Relaxed surfaces of Ru4ZnP2 (P4/mmm)

Miller indices refer to the conventional cell with roughly a = 4.0 Å, c = 5.7 Å. A slab's termination, or an adsorbate's site, needn't be the most stable one. Unless it was free, the lattice is the bulk crystal's, which may come from another functional.

A (210) slab (8 P, 16 Ru and 4 Zn atoms), relaxed in RPBE with the first 10 atoms held:
28
Lattice="5.7538 0 0 0 9.1275 0 0 0 21.722" pbc="T T F"
Ru 1.493 2.738 9.948
Ru 4.261 2.738 9.948
P 0 7.302 9.948
Zn 0 0.913 10.861
P 2.877 0.913 10.861
Ru 1.493 5.477 10.861
Ru 4.261 5.477 10.861
P 0 3.651 11.774
Ru 1.493 8.215 11.774
Ru 4.261 8.215 11.774
Zn 0 7.968 6.987
P 2.877 7.899 7.531
Zn 0 4.115 8.045
Ru 1.441 6.252 8.285
Ru 4.313 6.252 8.285
P 0 1.693 8.408
Ru 1.466 9.071 9
Ru 4.288 9.071 9
P 2.877 4.572 9.171
P 2.877 6.385 12.563
Ru 1.476 1.9 12.668
Ru 4.278 1.9 12.668
Zn 0 6.246 12.907
P 0 0.09 13.432
Ru 1.654 4.407 13.381
Ru 4.1 4.407 13.381
Ru 1.637 7.496 14.274
Ru 4.117 7.496 14.274

A (210) slab (8 P, 16 Ru and 4 Zn atoms), relaxed in RPBE with the first 16 atoms held:
28
Lattice="5.7538 0 0 0 9.1275 0 0 0 21.722" pbc="T T F"
Ru 1.637 7.496 6.198
Ru 4.117 7.496 6.198
P 0 0.09 7.04
Ru 1.654 4.407 7.091
Ru 4.1 4.407 7.091
Zn 0 6.246 7.565
Ru 1.476 1.9 7.805
Ru 4.278 1.9 7.805
P 2.877 6.385 7.909
P 0 3.651 8.698
Ru 1.493 8.215 8.698
Ru 4.261 8.215 8.698
Zn 0 0.913 9.611
P 2.877 0.913 9.611
Ru 1.493 5.477 9.611
Ru 4.261 5.477 9.611
Ru 1.487 2.781 10.529
Ru 4.267 2.781 10.529
P 0 7.248 10.503
P 2.877 4.588 11.311
Ru 1.467 9.08 11.461
Ru 4.286 9.08 11.461
P 0 1.703 12.053
Ru 1.442 6.262 12.192
Ru 4.312 6.262 12.192
Zn 0 4.128 12.441
P 2.877 7.915 12.936
Zn 0 7.989 13.473

A (210) slab with H added as an adsorbate (1 H, 8 P, 16 Ru and 4 Zn atoms), relaxed in RPBE with the first 16 atoms held:
29
Lattice="5.7538 0 0 0 9.1275 0 0 0 21.722" pbc="T T F"
Zn 0 7.968 5.737
P 2.877 7.899 6.281
Zn 0 4.115 6.795
Ru 1.441 6.252 7.035
Ru 4.313 6.252 7.035
P 0 1.693 7.158
Ru 1.466 9.071 7.75
Ru 4.288 9.071 7.75
P 2.877 4.572 7.921
Ru 1.493 2.738 8.698
Ru 4.261 2.738 8.698
P 0 7.302 8.698
Zn 0 0.913 9.611
P 2.877 0.913 9.611
Ru 1.493 5.477 9.611
Ru 4.261 5.477 9.611
Ru 1.485 8.17 10.432
Ru 4.268 8.169 10.431
P 0 3.646 10.481
P 2.877 6.367 11.246
Ru 1.476 1.842 11.435
Ru 4.277 1.841 11.435
H 2.875 2.937 12.144
Ru 1.584 4.515 12.089
Ru 4.167 4.513 12.087
P 5.753 9.079 12.128
Ru 1.621 7.37 12.922
Ru 4.133 7.376 12.922
Zn 5.75 5.59 13.804

A (210) slab with H added as an adsorbate (1 H, 8 P, 16 Ru and 4 Zn atoms), relaxed in RPBE with the first 16 atoms held:
29
Lattice="5.7538 0 0 0 9.1275 0 0 0 21.722" pbc="T T F"
Zn 0 7.968 5.737
P 2.877 7.899 6.281
Zn 0 4.115 6.795
Ru 1.441 6.252 7.035
Ru 4.313 6.252 7.035
P 0 1.693 7.158
Ru 1.466 9.071 7.75
Ru 4.288 9.071 7.75
P 2.877 4.572 7.921
Ru 1.493 2.738 8.698
Ru 4.261 2.738 8.698
P 0 7.302 8.698
Zn 0 0.913 9.611
P 2.877 0.913 9.611
Ru 1.493 5.477 9.611
Ru 4.261 5.477 9.611
P 0 3.704 10.368
Ru 1.48 8.172 10.427
Ru 4.274 8.171 10.427
P 2.877 6.375 11.273
Ru 1.497 1.858 11.416
Ru 4.257 1.858 11.416
Ru 1.65 4.338 12.034
Ru 4.104 4.339 12.033
P 0 9.035 12.127
Ru 1.494 7.265 12.907
Ru 4.26 7.265 12.907
Zn 0 5.349 13.731
H 2.877 7.633 13.942

A (210) slab with H added as an adsorbate (1 H, 8 P, 16 Ru and 4 Zn atoms), relaxed in RPBE with the first 16 atoms held:
29
Lattice="5.7538 0 0 0 9.1275 0 0 0 21.722" pbc="T T F"
Zn 0 7.968 5.737
P 2.877 7.899 6.281
Zn 0 4.115 6.795
Ru 1.441 6.252 7.035
Ru 4.313 6.252 7.035
P 0 1.693 7.158
Ru 1.466 9.071 7.75
Ru 4.288 9.071 7.75
P 2.877 4.572 7.921
Ru 1.493 2.738 8.698
Ru 4.261 2.738 8.698
P 0 7.302 8.698
Zn 0 0.913 9.611
P 2.877 0.913 9.611
Ru 1.493 5.477 9.611
Ru 4.261 5.477 9.611
P 0 3.773 10.269
Ru 1.487 8.143 10.414
Ru 4.267 8.143 10.414
P 2.877 6.317 11.311
Ru 1.595 1.755 11.485
Ru 4.159 1.755 11.485
Ru 1.609 4.204 11.969
Ru 4.145 4.204 11.969
P 0 9.016 12.092
Ru 1.577 7.373 12.971
Ru 4.177 7.373 12.971
Zn 0 5.366 13.522
H 0 7.199 14.013

A (210) slab with H added as an adsorbate (1 H, 8 P, 16 Ru and 4 Zn atoms), relaxed in RPBE with the first 16 atoms held:
29
Lattice="5.7538 0 0 0 9.1275 0 0 0 21.722" pbc="T T F"
Ru 1.637 7.496 6.198
Ru 4.117 7.496 6.198
P 0 0.09 7.04
Ru 1.654 4.407 7.091
Ru 4.1 4.407 7.091
Zn 0 6.246 7.565
Ru 1.476 1.9 7.805
Ru 4.278 1.9 7.805
P 2.877 6.385 7.909
P 0 3.651 8.698
Ru 1.493 8.215 8.698
Ru 4.261 8.215 8.698
Zn 0 0.913 9.611
P 2.877 0.913 9.611
Ru 1.493 5.477 9.611
Ru 4.261 5.477 9.611
Ru 1.536 2.749 10.495
P 0.014 7.241 10.517
Ru 4.323 2.807 10.571
P 2.853 4.582 11.291
Ru 1.525 9.059 11.429
Ru 4.349 9.062 11.494
P 0.084 1.691 12.063
Ru 4.31 6.227 12.148
Zn 0.077 4.083 12.439
Ru 1.436 6.242 12.351
P 2.924 7.912 12.926
Zn 5.734 8.005 13.479
H 1.216 5.104 13.575

A (210) slab (8 P, 16 Ru and 4 Zn atoms), relaxed in RPBE with the first 16 atoms held:
28
Lattice="5.7538 0 0 0 9.1275 0 0 0 21.722" pbc="T T F"
Zn 0 7.968 5.737
P 2.877 7.899 6.281
Zn 0 4.115 6.795
Ru 1.441 6.252 7.035
Ru 4.313 6.252 7.035
P 0 1.693 7.158
Ru 1.466 9.071 7.75
Ru 4.288 9.071 7.75
P 2.877 4.572 7.921
Ru 1.493 2.738 8.698
Ru 4.261 2.738 8.698
P 0 7.302 8.698
Zn 0 0.913 9.611
P 2.877 0.913 9.611
Ru 1.493 5.477 9.611
Ru 4.261 5.477 9.611
P 5.753 3.695 10.397
Ru 1.479 8.171 10.438
Ru 4.274 8.171 10.438
P 2.877 6.37 11.25
Ru 1.497 1.88 11.411
Ru 4.256 1.879 11.411
Ru 1.64 4.399 12.052
Ru 4.111 4.396 12.051
P 5.753 9.075 12.131
Ru 1.611 7.367 12.922
Ru 4.139 7.368 12.922
Zn 5.751 5.521 13.683
